Relaxed structures: Pm-3m RuAl(110) on Fd-3m MgAl2O4(110)

4 cells of RuAl(110) on 1 of MgAl2O4(110), with [001] along [1-10]; the film is strained by −4.3% and −4.3% in the plane and +3.1% along its normal. The learned potential PET-MAD placed the film on the substrate, for up to three pairs of terminations. DFT then relaxed up to 6 Å on each side of the interface, with the rest of the substrate held and the rest of the film rigid, and the same atoms of each slab alone.

The strained slab of Pm-3m RuAl(110) alone (24 Al and 24 Ru atoms), relaxed in r2SCAN+rVV10:
48
Lattice="5.7005 0 0 0 8.0617 0 0 0 24" pbc="T T F"
Al 2.765 1.058 6.598
Al 5.615 1.057 6.597
Ru 1.339 3.073 6.593
Ru 4.191 3.073 6.593
Al 2.765 5.088 6.597
Al 5.615 5.089 6.597
Ru 1.34 7.104 6.593
Ru 4.189 7.104 6.593
Ru 1.339 5.088 8.75
Ru 1.339 1.057 8.751
Ru 4.19 1.057 8.75
Al 2.765 3.073 8.76
Al 5.615 3.073 8.76
Ru 4.19 5.088 8.75
Al 2.764 7.104 8.76
Al 5.615 7.103 8.76
Al 2.764 1.058 10.913
Al 5.615 1.058 10.913
Ru 1.339 3.073 10.909
Ru 4.19 3.073 10.909
Al 2.764 5.089 10.913
Al 5.615 5.089 10.913
Ru 1.339 7.104 10.909
Ru 4.19 7.104 10.909
Ru 1.339 1.059 13.088
Ru 4.189 1.059 13.088
Al 2.764 3.074 13.075
Al 5.614 3.074 13.075
Ru 1.339 5.09 13.088
Ru 4.189 5.09 13.088
Al 2.764 7.105 13.075
Al 5.614 7.105 13.075
Al 2.764 1.057 15.245
Al 5.615 1.057 15.245
Ru 1.339 3.072 15.228
Ru 4.189 3.072 15.228
Al 2.764 5.088 15.245
Al 5.615 5.088 15.245
Ru 1.339 7.103 15.228
Ru 4.189 7.103 15.228
Ru 1.341 1.056 17.398
Ru 4.191 1.056 17.398
Al 2.766 3.072 17.378
Al 5.616 3.072 17.378
Ru 1.341 5.087 17.398
Ru 4.191 5.087 17.398
Al 2.766 7.103 17.378
Al 5.616 7.103 17.378
